Relaxed surfaces of BiS2 (Cmc21)

Miller indices refer to the conventional cell with roughly a = 4.0 Å, b = 15.8 Å, c = 9.0 Å. A slab's termination, or an adsorbate's site, needn't be the most stable one. Unless it was free, the lattice is the bulk crystal's, which may come from another functional.

A (001) slab (8 Bi and 16 S atoms), relaxed in r2SCAN+rVV10 with the first 12 atoms held:
24
Lattice="4.0251 0 0 2.0125 7.8961 0 0 0 31.0979" pbc="T T F"
S 4.025 2.597 11.831
Bi 2.013 0.689 12.295
S 2.013 5.145 12.809
S 2.013 7.045 13.625
Bi 4.025 3.656 14.239
S 2.013 1.764 14.666
S 2.013 5.299 16.432
Bi 4.025 7.207 16.896
S 4.025 2.752 17.41
S 4.025 0.851 18.226
Bi 2.013 4.24 18.84
S 4.025 6.132 19.267
S 1.995 5.303 7.144
Bi 4.009 7.08 7.85
S 4.019 2.503 8.079
S 3.999 0.746 9.207
Bi 2 4.044 9.425
S 4.013 5.924 10.1
S 4.041 2.389 21.059
Bi 2.028 0.473 21.716
S 2.013 5.052 21.998
S 2.035 6.851 23.041
Bi 4.034 3.52 23.335
S 2.021 1.714 24

A (130) slab (16 Bi and 32 S atoms), relaxed in r2SCAN+rVV10 with the first 20 atoms held:
48
Lattice="9.2018 0 0 0 9.9399 0 0 0 26.2165" pbc="T T F"
Bi 3.295 7.794 10.888
Bi 1.351 4.215 11.091
S 6.466 7.076 11.437
S 5.488 0.382 11.488
S 0.887 6.953 11.531
S 1.865 0.259 11.582
Bi 5.952 3.12 11.928
Bi 7.896 9.481 12.131
S 8.323 2.266 12.581
S 7.282 5.565 12.592
S 2.681 4.214 13.625
S 3.722 7.514 13.635
Bi 3.295 0.299 14.085
Bi 1.351 6.66 14.288
S 6.466 9.52 14.634
S 5.488 2.827 14.686
S 0.887 9.398 14.728
S 1.865 2.704 14.78
Bi 5.952 5.565 15.126
Bi 7.896 1.986 15.329
S 3.826 2.624 7.223
S 3.033 9.428 7.611
Bi 3.573 5.162 7.942
Bi 1.608 1.681 8.005
S 5.709 7.869 8.112
S 6.527 4.672 8.283
S 1.056 4.549 8.439
S 2.04 7.788 8.393
Bi 5.899 0.455 8.825
Bi 7.84 6.912 9.117
S 7.27 3.157 9.47
S 8.363 9.763 9.468
S 2.68 1.773 10.455
S 3.809 5.043 10.571
S 8.41 4.737 15.645
S 7.28 8.006 15.761
S 3.762 0.017 16.749
S 2.669 6.623 16.747
Bi 3.239 2.868 17.1
Bi 1.298 9.325 17.391
S 6.641 1.992 17.823
S 5.657 5.231 17.777
S 1.926 5.108 17.933
S 1.108 1.911 18.105
Bi 6.209 8.098 18.211
Bi 8.174 4.618 18.275
S 7.634 0.352 18.605
S 8.427 7.156 18.993

A (132) slab (16 Bi and 32 S atoms), relaxed in r2SCAN+rVV10 with the first 17 atoms held:
48
Lattice="9.9399 0 0 4.8897 11.2057 0 0 0 24.9141" pbc="T T F"
Bi 6.82 1.912 10.543
S 12.126 8.134 10.552
S 7.316 10.312 10.673
Bi 4.591 9.705 10.798
S 4.374 2.625 11.847
Bi 10.399 3.392 11.82
S 7.674 3.486 12.433
Bi 5.725 6.168 12.481
S 12.003 11.163 12.543
S 2.987 5.536 12.578
S 8.171 7.638 12.696
S 0.42 0.789 13.059
Bi 4.375 0.087 13.169
S 9.681 6.309 13.178
S 4.871 8.487 13.298
Bi 12.086 7.88 13.424
Bi 7.954 1.567 14.445
S 1.903 3.488 7.172
S 7.933 8.989 7.315
Bi 10.782 9.927 7.588
S 8.067 0.216 7.678
S 5.39 4.257 7.707
S 4.785 0.91 7.974
S 4.417 9.914 7.997
Bi 9.387 3.677 8.096
Bi 2.268 0.077 8.2
Bi 3.163 4.794 8.942
S 6.656 4.42 9.339
S 10.13 5.345 9.841
Bi 8.038 7.894 9.773
S 9.612 1.803 9.901
S 5.4 7.381 9.949
S 10.587 9.463 10.187
S 2.903 2.545 10.407
S 1.939 0.843 14.452
S 5.181 1.661 15.122
Bi 3.182 4.568 15.053
S 9.531 9.304 15.116
S 10.577 3.684 15.281
S 5.87 5.93 15.287
S 12.865 10.32 15.678
S 7.229 4.451 15.82
Bi 9.477 5.892 15.773
S 12.319 6.795 15.926
Bi 6.493 9.845 15.979
Bi 10.196 10.925 16.926
S 14.301 10.793 17.102
S 7.749 11.023 17.815

A (131) slab (16 Bi and 32 S atoms), relaxed in r2SCAN+rVV10 with the first 21 atoms held:
48
Lattice="9.9399 0 0 2.4449 9.7415 0 0 0 25.4839" pbc="T T F"
S 2.864 4.557 10.523
Bi 6.82 3.911 10.818
S 5.726 0.264 11.347
Bi 5.725 8.531 11.537
Bi 10.399 5.68 11.648
S 2.426 1.244 11.699
S 2.987 7.949 11.8
S 4.374 4.949 11.881
Bi 9.641 0.693 11.983
S 7.674 5.936 12.213
S 9.681 8.856 12.17
S 7.113 2.567 13.271
S 10.359 3.508 13.543
Bi 4.375 2.861 13.838
S 5.726 8.956 14.367
Bi 3.28 7.482 14.558
S 9.921 0.195 14.719
Bi 7.954 4.631 14.668
S 10.482 6.899 14.821
S 1.93 3.9 14.902
Bi 9.641 9.385 15.004
S 1.889 4.623 7.139
S 5.347 5.455 7.505
Bi 9.378 4.983 7.991
Bi 3.13 6.368 8.54
S 8.057 1.464 8.561
S 4.842 2.315 8.699
Bi 8.28 9.738 8.693
S 5.416 8.972 8.845
S 6.642 6.002 9.026
Bi 2.292 1.701 9.077
S 9.585 0.219 9.206
S 10.109 7.029 9.271
S 9.606 3.64 10.237
S 5.185 4.948 15.203
S 7.194 7.769 15.17
S 4.738 1.581 16.229
S 7.959 2.56 16.523
Bi 1.765 2.006 16.827
S 3.391 7.936 17.33
Bi 10.624 6.5 17.459
Bi 5.31 3.781 17.566
S 9.529 3.112 17.749
S 9.87 8.948 17.688
Bi 7.074 8.19 17.768
S 8.076 5.892 17.934
S 4.82 6.735 18.23
S 2.796 3.792 18.316
